Relaxed structures: amorphous Hf52Ta43Zr5 oxide

A learned potential made each cell by melting and quenching, and DFT then relaxed it at 0 K.

A cell of the glass, with its volume free (Hf16O69Ta14Zr), relaxed in r2SCAN+rVV10:
100
Lattice="10.8438 0 0 0 10.8438 0 0 0 10.8438" pbc="T T T"
Hf 6.001 1.985 0.061
O 0.898 9.208 0.306
O 3.845 2.505 0.374
O 3.918 8.841 0.501
O 4.883 0.43 0.731
O 8.131 2.292 0.749
Hf 7.253 6.755 0.675
Ta 0.002 7.359 0.684
O 1.728 6.678 0.876
O 8.866 7.769 1.07
Ta 5.672 9.599 1.169
O 2.078 1.005 1.324
O 9.857 10.484 1.443
O 7.308 4.976 1.734
Hf 3.483 7.235 1.729
O 3.702 5.092 1.931
O 5.882 2.48 2.041
Hf 1.092 10.262 2.059
O 5.647 7.328 2.162
O 7.2 9.509 2.214
Ta 7.716 3.272 2.337
Zr 3.956 1.256 2.431
O 10.716 7.897 2.588
O 2.282 8.758 2.572
O 4.602 9.999 2.772
Hf 8.97 9.133 3.017
O 9.388 3.528 3.163
O 1.335 4.212 3.521
O 3.696 2.925 3.634
O 8.155 6.95 3.595
O 8.584 0.235 3.658
O 2.498 0.314 3.739
O 2.875 6.708 3.723
Ta 3.071 4.75 3.797
O 0.196 9.881 3.86
O 7.242 2.527 4.147
Hf 6.158 6.754 4.136
Hf 1.227 7.876 4.211
O 5.024 0.941 4.327
O 0.418 1.951 4.346
O 5.364 4.895 4.309
O 10.767 5.956 4.389
Ta 10.612 3.905 4.689
Ta 4.077 9.915 4.739
O 5.095 8.318 4.763
Hf 5.323 2.829 4.952
Ta 0.985 0.418 5.149
O 8.629 8.785 5.112
Ta 8.233 1.095 5.199
Ta 9.224 6.76 5.282
O 2.374 9.191 5.292
O 3.071 4.906 5.698
O 9.082 4.842 5.768
O 10.74 7.966 5.785
O 9.995 0.178 5.936
O 9.31 2.519 5.903
O 7.197 6.654 5.932
O 0.71 3.689 6.294
O 4.54 10.551 6.432
O 6.683 2.697 6.522
O 7.521 0.035 6.564
O 2.091 0.844 6.56
O 4.152 2.735 6.739
Hf 9.39 9.382 6.978
Hf 2.352 4.062 7.335
Ta 8.413 3.38 7.4
O 9.278 6.919 7.432
O 0.432 9.668 7.679
O 7.071 4.767 7.785
Hf 3.668 0.729 7.897
Ta 7.172 6.855 7.888
O 7.475 8.752 7.897
O 5.354 6.943 8.087
Hf 5.476 3.554 8.18
O 1.166 5.54 8.245
O 9.666 4.196 8.523
Hf 6.909 10.692 8.533
O 2.461 2.367 8.632
O 7.974 2.049 8.678
O 3.836 4.63 8.667
O 2.636 8.123 8.715
O 5.389 1.585 8.836
O 5.015 9.949 8.826
Ta 10.343 5.935 8.869
O 9.01 10.437 8.957
Ta 1.324 9.286 9.215
O 2.4 0.034 9.442
O 10.747 7.798 9.53
Hf 4.487 8.093 9.482
O 7.876 6.369 9.643
O 5.743 3.88 10.195
O 0.063 1.554 10.332
Ta 1.883 2.049 10.451
O 7.077 0.165 10.591
O 6.332 8.36 10.612
Hf 9.163 0.644 10.692
O 1.794 3.876 10.702
O 4.398 6.449 10.736
Hf 3.758 4.539 10.782
O 10.283 5.69 10.774

A cell of the glass, with its volume free (Hf16O66Ta12Zr2), relaxed in r2SCAN+rVV10:
96
Lattice="10.4604 0 0 0 10.4604 0 0 0 10.4604" pbc="T T T"
Ta 0.749 2.99 0.017
O 6.56 5.879 0.002
O 2.487 4.298 0.098
O 1.071 6.411 0.229
Hf 2.234 9.134 0.345
O 4.65 2.807 0.452
Ta 9.694 7.093 0.724
Ta 7.975 1.833 0.789
O 7.372 3.66 0.916
O 0.407 8.667 1.142
O 4.499 9.11 1.056
O 8.548 10.438 1.153
O 0.22 4.149 1.314
O 6.161 1.062 1.56
O 1.298 1.809 1.697
O 8.096 6.966 1.702
Zr 1.9 5.263 1.891
O 5.388 6.57 1.872
Ta 7.139 5.293 1.976
O 3.744 1.002 2.141
O 3.853 4.597 2.531
O 2.833 6.962 2.513
O 2.288 9.63 2.463
Zr 4.823 2.711 2.581
O 0.158 6.493 2.582
O 8.253 1.89 2.744
O 8.652 4.792 2.919
Hf 4.677 9.811 2.99
Ta 8.076 10.207 2.964
O 6.548 9.171 3.098
Hf 0.732 8.421 3.193
Ta 1.988 1.104 3.29
O 9.227 8.837 3.317
O 6.343 3.786 3.36
Ta 4.393 6.294 3.503
O 1.529 4.54 3.762
O 5.709 1.126 4.052
O 3.353 2.491 4.08
O 6.442 6.325 4.054
O 0.606 10.34 4.088
Hf 10.11 5.164 4.243
O 4.265 8.112 4.24
Hf 7.54 2.537 4.618
O 3.396 10.428 4.615
O 8.591 0.616 4.694
O 0.938 2.096 4.815
O 1.49 7.61 4.852
O 9.281 6.805 4.97
O 3.977 5.285 5.222
O 8.812 3.948 5.33
Hf 2.368 3.737 5.518
Ta 7.533 6.85 5.563
Hf 2.814 8.703 5.697
Ta 10.232 0.611 5.82
Hf 4.626 1.198 5.835
O 5.974 2.743 6.015
O 6.656 8.431 6.047
O 0.643 4.599 6.124
O 1.393 10.019 6.444
O 2.981 2.052 6.584
O 6.705 5.504 6.595
O 8.528 1.888 6.674
O 4.053 7.588 6.912
O 9.388 9.662 6.885
O 6.174 0.299 7.022
O 3.846 10.019 7.149
Hf 9.848 3.457 7.231
Hf 4.737 5.641 7.198
O 0.427 1.689 7.386
O 2.995 4.499 7.517
O 8.601 7.036 7.492
Ta 5.516 8.981 7.507
O 0.992 7.154 7.814
Hf 6.798 2.304 7.852
Hf 2.213 0.67 8.06
Ta 10.056 8.408 8.12
O 8.172 3.821 8.283
O 5.66 4.069 8.382
O 5.927 7.125 8.391
O 4.695 1.8 8.548
Hf 7.556 5.695 8.728
O 0.477 4.205 8.878
Hf 1.933 5.852 9.004
O 1.014 9.603 9.03
O 2.251 2.346 9.262
Ta 3.938 3.491 9.324
O 4.066 5.605 9.3
O 5.69 9.317 9.374
O 6.952 1.338 9.642
O 9.161 8.36 9.74
O 3.111 7.676 9.803
O 3.143 0.161 9.866
O 9.128 5.818 9.937
O 9.592 2.074 10.188
Hf 5.058 0.614 10.377
Hf 5.068 7.342 10.363

A cell of the glass, with its volume free (Hf16O69Ta14Zr), relaxed in r2SCAN+rVV10:
100
Lattice="11.0743 0 0 0 11.0743 0 0 0 11.0743" pbc="T T T"
O 9.714 0.1 0.039
O 0.751 7.644 0.102
O 2.383 4.264 0.278
O 6.619 0.946 0.368
O 4.418 10.562 0.431
O 1.791 1.419 0.472
O 9.708 3.01 0.529
Hf 9.155 5.229 0.556
O 5.941 8.108 0.676
O 1.645 10.092 0.937
Ta 4.77 6.579 1.059
O 3.268 7.567 1.306
O 7.844 9.683 1.26
O 9.161 6.955 1.451
O 5.849 3.29 1.709
O 0.527 3.659 1.818
O 8.447 1.525 1.922
Hf 1.291 8.279 1.948
Hf 7.537 7.829 2.017
Ta 5.553 1.489 2.173
Ta 2.113 4.768 2.184
Hf 9.452 10.632 2.188
O 4.045 5.153 2.275
Hf 1.795 0.52 2.372
O 10.921 1.046 2.351
O 8.908 4.449 2.414
O 6.232 6.274 2.421
O 3.706 1.287 2.513
O 10.648 9.121 2.455
O 1.263 6.336 2.629
Ta 9.818 2.839 2.668
O 6.449 0.089 3.107
O 2.257 9.638 3.196
Hf 5.912 4.442 3.452
O 6.057 2.386 3.946
O 2.283 3.947 3.851
O 7.267 8.512 3.885
O 0.045 2.87 4.168
O 9.179 11.043 4.167
O 8.792 2.451 4.312
O 1.387 0.503 4.595
Hf 7.383 0.983 4.682
O 7.479 4.958 4.713
O 4.311 9.576 4.883
O 4.677 4.629 4.988
Ta 2.477 10.037 5.076
O 10.558 5.268 5.24
Ta 1.037 4.174 5.306
Ta 6.051 8.815 5.252
Zr 10.448 1.317 5.435
O 5.295 7.102 5.424
O 1.575 8.637 5.809
O 6.402 10.708 5.847
Ta 8.778 4.957 6.018
O 2.269 5.458 6.065
Ta 4.112 5.835 6.31
O 8.7 0.82 6.542
O 1.169 2.752 6.46
O 9.714 3.254 6.581
O 8.849 6.654 6.801
O 7.002 8.621 6.909
O 3.656 1.956 7.029
O 2.693 10.522 7.059
O 0.089 0.544 7.19
O 6.671 1.811 7.318
O 3.563 7.552 7.269
O 7.69 4.351 7.615
Hf 7.333 10.557 7.701
Hf 1.932 1.389 7.838
Ta 2.289 8.742 7.8
O 4.603 5.017 7.902
Hf 8.498 2.461 7.962
O 9.224 9.528 8.008
Ta 8.2 7.692 8.343
Hf 5.002 1.634 8.38
O 0.586 8.124 8.35
O 6.773 6.593 8.69
O 5.713 10.858 8.933
Hf 10.283 10.964 8.968
O 1.782 3.059 9.114
O 1.987 5.94 9.05
O 8.249 0.634 9.168
O 1.146 10.869 9.326
O 3.337 0.998 9.393
O 10.241 2.018 9.369
Hf 6.445 4.729 9.355
Hf 3.242 4.452 9.52
O 9.49 6.893 9.534
O 3.068 9.125 9.517
O 7.337 9.061 9.481
O 4.968 3.234 9.575
Ta 0.38 6.707 9.684
O 7.718 3.043 9.831
O 10.894 4.962 10.459
O 4.682 5.665 10.495
Ta 2.76 10.7 10.566
Hf 0.644 2.961 10.826
Hf 6.281 10.011 10.874
Ta 8.468 1.607 10.971
O 7.348 5.354 11.004

A cell of the glass, with its volume free (Hf16O71Ta14Zr2), relaxed in r2SCAN+rVV10:
103
Lattice="10.8624 0 0 0 10.8624 0 0 0 10.8624" pbc="T T T"
Ta 10.76 2.094 0.192
O 1.578 9.411 0.165
Hf 10.418 9.622 0.242
O 7.09 3.834 0.266
O 2.401 5.522 0.513
O 2.657 1.173 0.611
Ta 2.141 7.474 0.684
O 0.122 7.55 0.731
O 8.947 2.13 1.033
O 10.001 5.055 1.142
Hf 5.569 8.088 1.299
O 10.665 0.407 1.384
O 4.927 1.475 1.431
O 5.8 6.075 1.559
O 3.57 8.372 1.595
Ta 7.976 3.542 1.893
Hf 1.205 4.539 1.915
O 0.286 2.724 2.021
O 9.492 9.152 1.986
O 6.406 9.878 1.99
O 2.788 3.429 2.418
O 1.678 6.592 2.497
Ta 2.924 1.575 2.591
O 7.302 7.645 2.624
O 6.66 2.683 2.789
O 3.825 10.572 2.932
O 7.963 5.147 3.012
Hf 5.993 0.774 3.06
Ta 8.072 9.344 3.099
O 8.177 0.414 3.167
Hf 10.244 1.283 3.18
O 1.423 1.053 3.54
O 5.03 7.674 3.487
O 9.144 2.927 3.656
O 5.311 4.726 3.803
Ta 6.364 6.233 3.787
O 4.341 1.866 3.923
O 0.481 4.725 3.9
Ta 4.043 9.178 4.107
Zr 1.196 6.556 4.444
O 10.081 6.854 4.459
O 2.397 8.315 4.48
Hf 9.326 4.855 4.611
O 5.875 10.017 4.559
O 8.612 8.991 4.889
O 6.587 1.452 5.076
O 9.901 0.769 5.205
Zr 5.361 3.222 5.152
O 7.819 6.423 5.163
O 7.491 3.905 5.484
O 0.887 9.922 5.582
O 5.519 6.44 5.75
O 3.45 4.028 5.813
Hf 8.439 2.02 5.852
O 10.02 3.398 5.958
O 2.512 6.344 6.021
O 3.845 9.759 5.983
Ta 9.361 7.75 6.159
Hf 5.639 0.087 6.406
O 0.377 7.576 6.529
Hf 2.157 8.572 6.626
O 4.47 1.662 6.653
O 9.428 5.556 6.738
Ta 0.119 0.14 6.806
O 1.449 1.476 6.788
Ta 4.124 5.695 6.886
O 5.534 4.232 7.002
Hf 7.199 5.495 7.013
Hf 2.85 2.749 7.285
O 9.531 9.558 7.3
O 7.313 0.939 7.383
O 9.608 1.746 7.613
O 8.043 7.466 7.562
O 3.765 7.599 7.659
Ta 9.994 3.887 7.827
O 6.136 9.398 7.759
O 1.03 3.763 7.979
O 1.488 9.921 8.039
O 7.985 3.827 8.115
O 3.311 4.678 8.362
O 5.778 6.228 8.487
Hf 8.025 9.262 8.757
Ta 5.02 8.273 8.984
O 3.222 1.721 9.081
Hf 7.966 1.807 9.136
O 10.466 5.489 9.216
Hf 1.726 5.121 9.493
O 3.963 9.712 9.519
O 1.89 7.116 9.621
O 6.028 1.607 9.713
O 9.687 2.94 9.678
Hf 2.269 10.804 9.734
O 8.605 0.009 9.84
O 0.34 0.606 9.842
O 9.361 8.292 9.923
O 6.555 8.624 10.22
O 7.84 6.169 10.446
Hf 5.906 5.403 10.544
O 4.541 7.136 10.512
Ta 4.472 2.102 10.582
O 4.496 3.925 10.588
O 1.163 3.528 10.737
Ta 9.642 6.373 10.678

A cell of the glass, with its volume free (Hf16O66Ta12Zr2), relaxed in r2SCAN+rVV10:
96
Lattice="10.7796 0 0 0 10.7796 0 0 0 10.7796" pbc="T T T"
O 1.434 9.575 0.227
O 6.264 9.112 0.4
Hf 3.891 3.916 0.531
O 0.722 5.694 0.698
O 4.628 5.768 0.694
Ta 1.561 7.572 0.783
Hf 7.614 10.719 0.77
Hf 6.141 6.943 0.852
Hf 10.461 10.027 1.173
O 9.224 6.291 1.485
O 8.581 8.991 1.547
Hf 8.513 4.312 1.709
O 3.174 8.391 1.698
O 3.113 0.331 1.826
Hf 4.688 9.776 1.761
O 9.096 0.585 2.04
O 7.498 2.647 1.95
O 2.399 3.888 2.036
O 0.289 8.326 2.116
O 6.114 0.41 2.224
O 6.996 5.668 2.285
O 2.161 6.501 2.41
O 4.762 2.948 2.462
Ta 0.884 4.956 2.622
O 5.468 7.904 2.554
O 10.141 3.822 2.706
O 0.6 0.115 2.82
Hf 9.3 7.666 2.945
Ta 6.312 2.158 3.272
Ta 3.612 7.399 3.416
O 4.368 5.613 3.463
O 10.675 6.305 3.807
O 3.967 9.585 3.825
Hf 2.319 0.168 3.868
Hf 3.501 3.755 3.964
Hf 9.738 0.42 4.089
O 9.489 9.285 4.178
O 7.865 1.209 4.319
O 2.881 1.923 4.256
O 6.526 3.897 4.261
Zr 6.317 6.014 4.306
O 1.782 4.743 4.374
O 7.969 7.231 4.448
O 2.36 7.723 4.817
O 4.929 7.366 5.101
O 5.679 1.708 5.204
O 6.503 9.525 5.222
O 0.612 0.677 5.299
Zr 0.933 6.43 5.651
O 4.341 4.05 5.816
Hf 4.547 9.171 5.892
Ta 6.979 0.435 6.009
O 8.473 3.38 6.01
Hf 8.546 8.487 5.991
O 2.846 10.418 5.964
O 8.747 10.51 6.239
O 6.92 5.548 6.269
O 10.307 7.657 6.318
Hf 6.38 3.517 6.389
O 0.092 4.801 6.522
Ta 1.608 0.688 7.033
O 2.074 2.468 7.157
O 2.552 5.951 7.219
O 5.545 10.395 7.298
Ta 9.388 4.158 7.392
O 7.217 1.675 7.455
Hf 3.423 3.866 7.634
O 7.334 8.076 7.595
O 4.035 8.374 7.747
O 10.725 0.334 7.971
O 5.043 2.749 8.01
O 5.068 5.431 8.013
O 7.383 4.024 8.347
Hf 6.939 6.246 8.309
O 9.163 5.874 8.398
O 10.177 2.871 8.476
Ta 3.671 6.638 8.62
O 2.452 0.199 8.693
Hf 5.442 9.445 9.116
Ta 6.567 2.35 9.285
Ta 9.987 1.218 9.467
O 3.175 4.685 9.488
O 5.473 7.381 9.516
O 6.315 0.46 9.807
O 2.617 7.31 10.001
O 8.284 1.916 10.159
O 9.219 10.364 10.231
Ta 9.64 6.137 10.342
O 7.68 6.48 10.299
O 10.678 7.702 10.324
O 3.173 2.171 10.51
O 4.064 10.013 10.473
Ta 2.535 0.436 10.62
O 5.728 3.289 10.636
O 9.357 4.267 10.731
O 0.549 1.149 10.764

A cell of the glass, with its volume free (Hf16O69Ta14Zr), relaxed in r2SCAN+rVV10:
100
Lattice="10.6653 0 0 0 10.6653 0 0 0 10.6653" pbc="T T T"
O 9.394 7.315 0.245
Zr 5.673 7.572 0.243
Ta 0.376 5.956 0.48
O 7.453 3.169 0.712
O 4.75 3.4 0.71
O 1.361 4.377 0.697
O 3.799 6.897 0.787
O 6.957 9.083 0.778
Ta 7.159 1.348 0.939
Hf 0.924 2.415 0.941
O 6.632 5.757 0.89
Hf 8.875 9.092 1.152
O 2.877 1.94 1.301
O 2.293 9.316 1.388
O 8.615 0.521 1.888
O 9.773 5.367 1.902
O 1.523 6.488 2.13
O 0.57 0.799 2.253
Hf 7.766 5.112 2.45
O 5.336 7.8 2.4
O 6.022 1.416 2.559
Hf 4.074 3.012 2.602
O 0.086 3.221 2.647
Ta 3.456 6.859 2.617
O 8.175 7.405 2.731
O 10.371 9.019 2.66
O 4.058 5.091 2.982
O 6.107 3.908 3.118
Hf 1.702 10.003 3.128
Hf 9.79 1.651 3.42
O 8.381 3.184 3.389
Hf 0.687 5.071 3.457
O 3.133 0.627 3.619
O 3.074 8.511 3.69
O 2.308 3.476 3.775
Ta 6.441 7.873 3.93
O 7.853 9.288 3.93
O 6.906 5.965 4.145
Ta 6.78 2.298 4.223
Ta 9.592 8.222 4.161
O 10.077 6.465 4.338
O 2.241 6.239 4.419
O 4.742 2.604 4.523
O 8.224 0.974 4.645
O 4.661 6.943 4.721
O 5.603 9.614 4.658
Hf 5.251 4.874 4.913
O 0.944 8.987 4.907
O 0.443 1.623 4.963
Hf 4.233 0.502 5.217
O 0.546 4.475 5.407
Ta 1.779 2.831 5.525
Ta 2.769 7.669 5.508
O 6.902 3.667 5.593
O 6.134 1.098 5.779
O 9.296 9.301 5.799
Ta 7.321 10.098 5.761
O 7.043 8.009 5.968
O 3.592 4.458 6.163
O 2.915 1.577 6.291
O 3.285 9.601 6.274
O 1.202 7.193 6.614
O 5.911 5.553 6.88
Hf 0.321 9.228 7.009
O 9.145 5.776 7.128
O 3.858 7.205 7.144
Hf 7.837 4.198 7.316
Hf 0.497 5.361 7.277
O 7.996 0.271 7.368
O 1.211 3.33 7.396
O 5.81 9.714 7.405
O 9.376 3.016 7.584
Hf 5.876 7.549 7.595
O 0.237 0.433 7.812
Ta 3.907 5.184 7.924
O 9.916 8.24 8.233
O 4.549 0.955 8.268
Ta 3.771 9.835 8.256
O 2.203 5.487 8.429
O 1.935 9.105 8.382
Ta 6.608 0.837 8.547
Ta 0.11 2.12 8.544
O 6.75 2.717 8.464
O 4.368 3.612 8.912
Hf 8.872 6.776 9.017
O 7.691 5.037 9.128
O 7.111 7.704 9.129
O 5.157 6.024 9.28
O 4.67 8.587 9.312
O 10.465 5.412 9.358
O 1.791 2.251 9.617
O 7.866 0.529 9.937
O 2.983 10.615 9.897
Hf 3.746 1.982 10.09
Hf 6.084 4.294 10.124
O 10.06 2.214 10.288
O 1.35 7.409 10.357
Ta 1.5 9.256 10.358
O 5.586 1.011 10.464
O 10.455 9.84 10.663
